Relaxed point defects in Al2P3S9 (C2)

Each is one defect in a periodic cell, named by the atoms that it adds and removes. Nearby atoms may have rearranged, and its site needn't be the most stable one. Unless it was free, the lattice is the bulk crystal's, which may come from another functional.

S in place of one P atom (Al8P11S37, charge +1), loosely relaxed in r2SCAN+rVV10:
56
Lattice="0 -10.1518 0 6.8437 -5.0759 6.4162 -3.8921 0 12.8645" pbc="T T T"
P -0.081 -3.276 1.08
S 1.014 -5.02 1.516
S 0.325 -8.603 1.589
S 0.879 -1.603 1.61
S 2.838 -8.338 4.745
S 2.983 -11.61 4.809
S -0.126 -9.999 4.895
S -0.008 -6.551 4.93
S 2.943 -4.897 4.908
S 0.066 -3.344 4.867
P 0.922 -8.365 5.343
P 3.846 -3.174 5.338
Al 3.732 -9.86 6.361
Al 1.071 -4.877 6.429
Al 6.718 -11.729 6.466
Al -1.954 -10.151 6.466
Al -1.952 -6.61 6.451
P 3.881 -13.263 7.507
P 1.01 -8.242 7.503
P -1.982 -3.213 7.534
S 4.759 -11.467 7.928
S -1.018 -8.335 7.945
S -0.879 -4.944 7.932
S 1.97 -9.917 8.011
S 4.82 -8.367 7.956
S 1.892 -6.516 7.997
S 5.28 -4.571 8.129
S -1.019 -1.552 8.08
S 2.038 -3.364 8.153
S 4.001 -6.633 11.24
S 1.082 -11.579 11.306
S 0.935 -8.289 11.339
S 0.963 -4.834 11.261
S -1.889 -3.401 11.294
S 3.966 -13.427 11.389
S -1.923 -10.031 11.399
S 3.864 -10.011 11.374
S -1.964 -6.618 11.541
P 1.923 -13.318 11.801
P 4.975 -8.29 11.785
P -0.955 -8.375 11.923
Al -3.813 -0.115 12.731
Al 1.907 -9.92 12.866
Al -0.822 -4.86 12.913
P 2.001 -13.439 13.962
S -0.869 -8.208 14.127
S 2.936 -11.626 14.382
S 0.144 -6.483 14.408
S 0.14 -9.899 14.494
S 2.942 -8.424 14.463
S 3.079 -4.893 14.463
S 0.074 -3.279 14.521
S 2.064 -6.684 17.623
S 1.989 -13.447 17.783
S 1.879 -10.047 17.787
P 3.025 -8.357 18.197

S in place of one P atom (Al8P11S37, charge +3), loosely relaxed in r2SCAN+rVV10:
56
Lattice="0 -10.1518 0 6.8437 -5.0759 6.4162 -3.8921 0 12.8645" pbc="T T T"
P -0.058 -3.285 1.054
S 1.079 -5.056 1.437
S 0.352 -8.583 1.518
S 0.924 -1.599 1.516
S 2.93 -11.643 4.872
S -0.133 -10.017 4.897
S 2.833 -8.341 4.882
S 0.074 -3.345 4.892
S -0.012 -6.567 4.973
S 2.932 -4.942 4.952
P 0.898 -8.387 5.397
P 3.808 -3.204 5.372
Al 3.702 -9.904 6.434
Al 6.651 -11.778 6.462
Al -1.939 -6.611 6.471
Al 1.069 -4.905 6.467
Al -1.952 -0.041 6.451
P 3.902 -13.282 7.545
P -1.969 -3.236 7.545
P 0.981 -8.294 7.559
S -1.081 -8.379 7.945
S 4.772 -11.481 7.976
S 4.873 -8.396 8.017
S -0.873 -4.955 7.973
S 1.952 -9.959 8.08
S 1.832 -6.56 8.073
S 5.383 -4.575 8.148
S -1.07 -1.547 8.111
S 2.084 -3.438 8.225
S 0.904 -8.303 11.19
S -1.967 -3.492 11.176
S 1.068 -11.538 11.34
S -1.961 -10.178 11.269
S 3.966 -6.658 11.267
S 0.927 -4.764 11.266
S 3.958 -13.429 11.418
S 3.865 -10.022 11.392
P -1.017 -8.485 11.441
S -1.969 -6.735 11.589
P 1.937 -13.269 11.83
P 4.985 -8.304 11.797
Al 1.951 -9.942 12.882
Al -0.837 -4.605 12.917
S 0.683 -6.432 13.766
P 1.944 -13.356 13.994
S 2.944 -11.609 14.442
S 0.045 -9.637 14.454
S 2.941 -8.478 14.475
S 2.937 -4.902 14.501
S 0.006 -3.083 14.51
S -0.441 -7.716 14.719
S 2 -6.735 17.588
S 1.949 -13.471 17.767
S 1.813 -10.1 17.785
P 2.956 -8.413 18.161
Al 2.934 -5.2 19.091

S in place of one P atom (Al8P11S37, charge -1), loosely relaxed in r2SCAN+rVV10:
56
Lattice="0 -10.1518 0 6.8437 -5.0759 6.4162 -3.8921 0 12.8645" pbc="T T T"
S 0.981 -8.419 1.442
S 1.239 -5.353 1.475
S -0.167 -3.074 1.48
S 0.767 -1.256 1.628
S 3.041 -11.523 4.827
S 2.862 -8.336 4.75
S 2.92 -4.794 4.807
S 0.041 -3.339 4.808
S -0.123 -9.975 4.861
S 0.011 -6.544 4.915
P 3.87 -13.26 5.347
P 0.953 -8.356 5.319
Al 3.823 -9.867 6.448
Al 1.109 -4.824 6.4
P 3.914 -13.357 7.509
P 1.01 -8.232 7.479
P -2.021 -3.247 7.473
S 4.861 -11.568 7.939
S -1.028 -8.35 7.891
S -0.896 -4.953 7.874
S 1.958 -9.91 8.001
S 4.608 -8.226 7.962
S 1.834 -6.485 7.988
S 5.011 -4.787 7.995
S 1.971 -3.234 8.014
S -1.063 -1.585 8.034
S 0.945 -8.433 11.137
S 1.082 -11.629 11.231
S -2.088 -9.984 11.184
S 3.991 -6.637 11.195
S 0.924 -4.871 11.248
S 3.95 -13.457 11.344
S 3.85 -10.031 11.319
S -1.875 -6.588 11.259
S -1.886 -3.28 11.595
P -0.987 -8.4 11.682
P 4.953 -8.306 11.726
P 1.9 -3.216 11.765
Al 4.89 -11.7 12.811
Al 1.842 -9.956 12.798
Al 4.889 -5.083 12.828
Al -3.795 -6.609 12.909
Al -0.873 -4.988 12.982
P 1.987 -13.464 13.929
P -0.871 -8.327 13.85
S 2.943 -11.648 14.311
S 0.026 -10.052 14.34
S 0.199 -6.713 14.299
S 2.905 -8.46 14.403
S 3.075 -4.928 14.394
S 0.102 -3.343 14.557
S 2.021 -13.364 17.785
S 2.053 -6.684 17.81
S 1.965 -9.947 17.969
P 3.042 -8.268 18.539
Al 2.945 -15.144 19.213

S in place of one P atom (Al8P11S37, charge -3), loosely relaxed in r2SCAN+rVV10:
56
Lattice="0 -10.1518 0 6.8437 -5.0759 6.4162 -3.8921 0 12.8645" pbc="T T T"
S 0.949 -4.866 1.324
S 0.98 -8.311 1.425
S 0.938 -1.637 1.36
S 2.858 -8.379 4.637
S 3.012 -11.685 4.811
S -0.144 -9.932 4.789
S 0.027 -6.523 4.914
S 2.993 -4.929 4.88
S 0.234 -3.251 4.94
P 0.964 -8.343 5.253
P 3.928 -3.223 5.36
Al 3.885 -9.953 6.236
Al 1.14 -4.832 6.434
Al -1.944 -0.012 6.431
Al -1.918 -6.618 6.49
P -1.978 -3.211 7.248
P 1.08 -8.284 7.415
P 3.988 -13.447 7.523
S 4.961 -8.086 7.473
S 1.987 -10.005 7.823
S -0.862 -4.908 7.847
S 4.883 -11.639 7.925
S -0.951 -8.368 7.895
S 1.921 -6.564 7.979
S -1.029 -1.581 7.956
S 5.084 -4.854 8.055
S 2.062 -3.324 8.091
S 4.77 -9.03 9.244
S -1.998 -9.963 11.223
S 1.005 -8.369 11.198
S 4.029 -6.545 11.208
S -1.846 -6.54 11.285
S 0.977 -4.842 11.317
S 3.966 -13.435 11.433
S 1.016 -11.625 11.394
P 5.041 -8.313 11.402
S 3.836 -10.188 11.494
S -1.982 -3.355 11.576
P -0.943 -8.35 11.707
P 1.917 -3.186 11.869
Al -3.868 -6.509 12.82
P -3.695 -3.106 12.819
Al 1.878 -9.91 12.875
Al -0.933 -4.821 12.944
Al -3.819 -0.042 12.866
P -0.886 -8.224 13.876
P 2.016 -13.447 14.032
S 2.975 -8.404 14.342
S 2.965 -11.641 14.434
S 0.071 -9.891 14.444
S -0.011 -6.509 14.4
S 3.117 -4.905 14.478
S 0.118 -3.283 14.617
S 2.062 -13.442 17.805
S 1.981 -9.965 17.936
S 2.174 -6.745 17.935

S in place of one P atom (Al8P11S37, charge -5), loosely relaxed in r2SCAN+rVV10:
56
Lattice="0 -10.1518 0 6.8437 -5.0759 6.4162 -3.8921 0 12.8645" pbc="T T T"
S 0.991 -4.868 1.234
S 0.915 -8.273 1.316
S 0.894 -1.569 1.26
S 2.84 -8.469 4.497
S -0.162 -10.01 4.747
S 2.888 -11.764 4.81
S 0.052 -6.6 4.803
S 2.899 -4.951 4.861
P 0.961 -8.412 5.162
S 0.084 -3.306 5.325
P 3.858 -3.267 5.346
Al 3.93 -10.022 6.09
Al -1.903 -10.154 6.482
Al -1.812 -6.62 6.522
Al 1.134 -4.985 6.578
S 4.979 -8.193 7.239
P 1.156 -8.372 7.328
P 3.98 -13.459 7.509
S 2.072 -10.08 7.757
S -0.887 -8.432 7.835
S 2.223 -6.769 7.82
S 4.87 -11.622 7.925
S -0.617 -5.391 7.94
S 5.069 -4.914 7.965
S 2.089 -3.399 8.163
P -2.155 -3.161 8.191
S -1.137 -1.322 8.18
S 5.324 -8.897 9.02
S 0.997 -8.361 11.143
S -2.039 -9.895 11.151
S -1.846 -6.512 11.198
S 1.135 -11.535 11.324
S 0.998 -4.786 11.298
S 3.987 -13.403 11.439
S 4.08 -6.724 11.507
S -1.992 -3.301 11.478
P -0.95 -8.306 11.628
S 3.933 -9.977 11.671
P 1.945 -13.275 11.854
P 5.02 -8.309 12.392
P -3.689 -2.963 12.694
Al -0.955 -4.792 12.837
Al 1.897 -9.824 12.952
P -0.948 -8.2 13.795
P 1.985 -13.355 14.021
S -0.071 -9.922 14.321
S 2.954 -11.572 14.428
S 2.598 -8.155 14.38
S -0.105 -6.481 14.352
S 3.104 -4.775 14.507
S 0.061 -3.233 14.535
S 1.923 -10.153 17.69
S 2.225 -6.667 17.735
S 1.987 -13.463 17.753
Al 2.94 -11.519 19.162
Al 2.961 -5.065 19.166

S in place of one P atom (Al8P11S37, charge -7), loosely relaxed in r2SCAN+rVV10:
56
Lattice="0 -10.1518 0 6.8437 -5.0759 6.4162 -3.8921 0 12.8645" pbc="T T T"
Al 0.042 -10.105 0.066
P 0.046 -3.358 1.214
S 0.739 -8.411 1.423
S 1.27 -5.03 1.659
S 0.867 -1.62 1.75
P 1.141 -8.423 4.846
S 3.036 -11.692 4.877
S -0.079 -10.171 4.916
S 2.641 -4.888 4.904
S 3.199 -8.673 4.957
S -0.276 -6.187 5.075
S -0.068 -3.095 5.094
P 3.814 -3.316 5.325
Al -1.867 -10.084 6.382
Al 0.9 -4.846 6.488
Al 3.833 -10.102 6.569
P 1.054 -8.245 7.092
P 3.881 -13.539 7.489
P -2.116 -3.181 7.687
S -0.951 -8.347 7.751
S 1.831 -6.557 7.87
S 4.823 -5.081 7.925
S 4.788 -11.753 8
S 1.931 -9.861 7.965
S 1.95 -3.281 8.038
S -1.001 -4.877 8.091
S 4.957 -8.623 8.187
S -1.134 -1.507 8.183
S 0.991 -4.814 10.943
S 1.162 -11.62 11.085
S 0.756 -8.56 11.21
S 4.025 -13.417 11.268
S -2.034 -6.513 11.275
S 3.74 -9.906 11.426
S 3.817 -6.597 11.402
S -1.92 -3.232 11.415
S -2.134 -10.071 11.466
P 1.964 -3.214 11.595
P 4.844 -8.226 11.93
P -0.915 -8.638 12.59
Al -0.901 -5.019 12.596
Al 1.725 -9.879 12.749
Al 4.873 -11.644 12.827
Al -3.555 -6.705 12.914
S 0.412 -6.493 13.656
P 1.975 -13.442 13.775
S -0.004 -9.964 14.106
S 2.934 -11.637 14.192
S 0.085 -3.213 14.279
S 3.166 -4.785 14.388
S 2.814 -8.458 14.559
S -0.265 -6.331 15.549
S 1.882 -13.655 17.677
S 1.946 -6.792 17.77
S 1.993 -10.197 18.04
P 2.99 -8.368 18.346

S in place of one P atom (Al8P11S37, charge +2, atomic moments summing to 0.7 μB), loosely relaxed in r2SCAN+rVV10:
56
Lattice="0 -10.1518 0 6.8437 -5.0759 6.4162 -3.8921 0 12.8645" pbc="T T T"
P -0.065 -3.268 1.081
S 1.032 -5.028 1.494
S 0.312 -8.562 1.594
S 0.9 -1.596 1.607
S 2.977 -11.613 4.813
S 2.835 -8.329 4.762
S -0.124 -10 4.878
S -0.013 -6.547 4.935
S 2.939 -4.902 4.916
S 0.065 -3.323 4.89
P 0.915 -8.363 5.345
P 3.84 -3.176 5.342
Al 3.727 -9.859 6.367
Al -1.945 -6.609 6.448
Al 1.072 -4.885 6.436
Al 6.702 -11.719 6.46
P 3.889 -13.255 7.512
P 0.996 -8.261 7.507
P -1.981 -3.221 7.545
S 4.759 -11.457 7.938
S -1.047 -8.347 7.933
S 1.964 -9.928 8.016
S 4.841 -8.378 7.977
S 1.86 -6.531 8.018
S -0.883 -4.947 7.951
S 5.32 -4.563 8.132
S -1.064 -1.537 8.105
S 2.054 -3.384 8.166
S 0.962 -4.824 11.236
S 1.067 -11.571 11.302
S 0.946 -8.282 11.339
S 3.976 -6.645 11.251
S -1.902 -3.379 11.259
S 3.959 -13.422 11.385
S -1.9 -10.032 11.433
S 3.865 -10.017 11.383
S -1.965 -6.616 11.527
P 1.919 -13.308 11.782
P 4.972 -8.294 11.797
P -0.949 -8.36 11.915
Al -3.826 -0.112 12.729
Al 4.896 -5.082 12.849
Al -0.848 -4.832 12.845
Al 1.907 -9.936 12.854
P 1.983 -13.428 13.953
S -0.787 -8.187 14.139
S 0.298 -6.466 14.333
S 2.927 -11.643 14.407
S 3.026 -4.924 14.438
S 0.15 -9.894 14.536
S 2.937 -8.48 14.497
S 0.052 -3.319 14.52
S 2.05 -6.681 17.627
S 1.986 -13.446 17.784
S 1.872 -10.045 17.784
P 3.014 -8.354 18.195

S in place of one P atom (Al8P11S37, charge -2, atomic moments summing to 0.6 μB), loosely relaxed in r2SCAN+rVV10:
56
Lattice="0 -10.1518 0 6.8437 -5.0759 6.4162 -3.8921 0 12.8645" pbc="T T T"
S 1.035 -4.807 1.149
S 0.888 -1.736 1.184
S 0.96 -8.328 1.39
S 2.841 -8.367 4.707
S 3.032 -11.636 4.836
S -0.135 -9.952 4.863
S 2.959 -4.903 4.891
S 0.026 -6.524 4.983
S 0.2 -3.284 5.059
P 0.956 -8.351 5.341
P 3.907 -3.204 5.363
Al 3.872 -9.953 6.331
Al -1.935 -6.606 6.508
Al 1.136 -4.86 6.525
Al -1.946 -0.011 6.484
P -2.02 -3.214 7.401
P 4.007 -13.437 7.524
P 1.031 -8.298 7.51
S 4.555 -8.075 7.594
S 4.913 -11.621 7.93
S -1.006 -8.375 7.939
S -0.911 -4.922 7.933
S 1.942 -10.004 7.968
S 5.091 -4.879 8
S 1.805 -6.541 8.103
S 2.093 -3.308 8.124
S -1.057 -1.58 8.056
S 5.28 -8.939 9.186
S -2.01 -9.969 11.176
S 1.004 -8.382 11.218
S -1.841 -6.57 11.227
S 1.088 -11.606 11.331
S 4.01 -6.571 11.268
S 1.058 -4.863 11.266
S -1.837 -3.376 11.322
S 3.999 -13.421 11.433
S 3.851 -10.097 11.465
P 5.013 -8.293 11.609
P -0.948 -8.371 11.688
P 1.956 -13.331 11.832
P -3.49 -3.1 12.499
Al -3.84 -6.521 12.778
Al -0.85 -4.86 12.804
Al -3.854 -0.035 12.775
Al 1.857 -9.924 12.897
P -0.905 -8.237 13.855
P 1.998 -13.448 13.995
S 2.937 -11.637 14.419
S 0.019 -9.924 14.43
S 2.913 -8.411 14.404
S -0.03 -6.522 14.373
S 3.074 -4.908 14.477
S 0.083 -3.295 14.515
S 2.039 -13.429 17.771
S 2.183 -6.784 17.815
S 1.985 -9.898 17.963

S in place of one P atom (Al8P11S37, charge -4, atomic moments summing to 0.6 μB), loosely relaxed in r2SCAN+rVV10:
56
Lattice="0 -10.1518 0 6.8437 -5.0759 6.4162 -3.8921 0 12.8645" pbc="T T T"
S 0.982 -1.572 1.333
S 0.99 -8.316 1.379
S 1.028 -4.964 1.362
S 2.854 -8.363 4.639
S -0.14 -9.916 4.8
S 2.937 -11.701 4.866
S 0.014 -6.511 4.922
S 2.978 -4.924 4.892
S 0.198 -3.242 4.96
P 0.967 -8.323 5.263
P 3.914 -3.213 5.372
Al 3.931 -9.943 6.237
Al 1.129 -4.819 6.435
Al -1.923 -6.624 6.527
P -1.989 -3.206 7.251
P 1.083 -8.284 7.426
P 3.997 -13.445 7.535
S 4.864 -8.109 7.529
S 1.973 -10.011 7.826
S 4.891 -11.649 7.945
S -0.951 -8.379 7.902
S -0.864 -4.895 7.861
S 1.875 -6.546 8.008
S -1.038 -1.577 7.963
S 5.086 -4.86 8.053
S 2.066 -3.331 8.106
S 4.688 -9.068 9.298
S -1.995 -9.948 11.181
S 1.027 -8.392 11.194
S -1.821 -6.545 11.243
S 4.013 -6.506 11.223
S 1.007 -4.869 11.338
S 1.025 -11.642 11.402
P 4.999 -8.294 11.383
S 3.972 -13.436 11.458
S 3.829 -10.229 11.542
S -1.878 -3.337 11.515
P -0.931 -8.35 11.678
P 1.921 -3.204 11.886
P -3.606 -2.979 12.733
Al -3.819 -10.174 12.839
Al -3.872 -6.435 12.8
Al 1.89 -9.922 12.882
Al 4.892 -5.082 12.857
Al -0.968 -4.841 12.942
P -0.874 -8.234 13.848
P 2.014 -13.456 14.051
S 0.074 -9.911 14.419
S 2.972 -8.408 14.354
S 0.062 -6.552 14.35
S 2.963 -11.657 14.467
S 3.117 -4.913 14.498
S 0.118 -3.305 14.626
S 2.049 -13.433 17.82
S 1.908 -10.063 17.83
S 2.204 -6.667 17.854

S in place of one P atom (Al8P11S37, charge -6, atomic moments summing to 0.6 μB), loosely relaxed in r2SCAN+rVV10:
56
Lattice="0 -10.1518 0 6.8437 -5.0759 6.4162 -3.8921 0 12.8645" pbc="T T T"
S 0.881 -1.563 1.235
S 0.927 -8.294 1.295
S 1.049 -4.963 1.289
S 2.833 -8.46 4.493
S -0.161 -9.996 4.748
S 2.868 -11.761 4.838
S 0.036 -6.593 4.794
S 2.876 -4.94 4.874
P 0.961 -8.395 5.163
S 0.066 -3.3 5.317
P 3.854 -3.262 5.357
Al 3.966 -10.022 6.104
Al -1.906 -10.146 6.491
Al -1.824 -6.61 6.529
Al 1.105 -4.977 6.586
S 4.858 -8.199 7.232
P 1.143 -8.367 7.331
P 3.986 -13.443 7.519
S 2.032 -10.079 7.76
S -0.909 -8.418 7.822
S 2.169 -6.75 7.849
S -0.638 -5.39 7.946
S 4.865 -11.609 7.961
S 5.07 -4.903 7.965
S 2.084 -3.399 8.153
P -2.118 -3.159 8.2
S -1.123 -1.308 8.17
S 5.179 -8.874 9.056
S -2.029 -9.891 11.124
S 1.007 -8.372 11.143
S -1.834 -6.516 11.168
S 1.164 -11.536 11.322
S 1.042 -4.822 11.329
S 3.991 -13.399 11.452
S 4.061 -6.706 11.518
S -1.834 -3.253 11.453
P -0.947 -8.307 11.615
S 3.928 -9.972 11.683
P 1.948 -13.288 11.858
P 5.009 -8.292 12.394
P -3.667 -2.953 12.601
Al -0.994 -4.811 12.84
Al 1.909 -9.818 12.963
P -0.931 -8.202 13.781
P 1.983 -13.364 14.028
S -0.059 -9.934 14.309
S -0.019 -6.519 14.307
S 2.951 -11.58 14.433
S 2.632 -8.196 14.425
S 3.092 -4.789 14.509
S 0.069 -3.243 14.547
S 1.919 -10.203 17.661
S 2.244 -6.626 17.665
S 1.984 -13.456 17.779
Al 2.965 -5.086 19.146
Al 2.958 -11.49 19.188
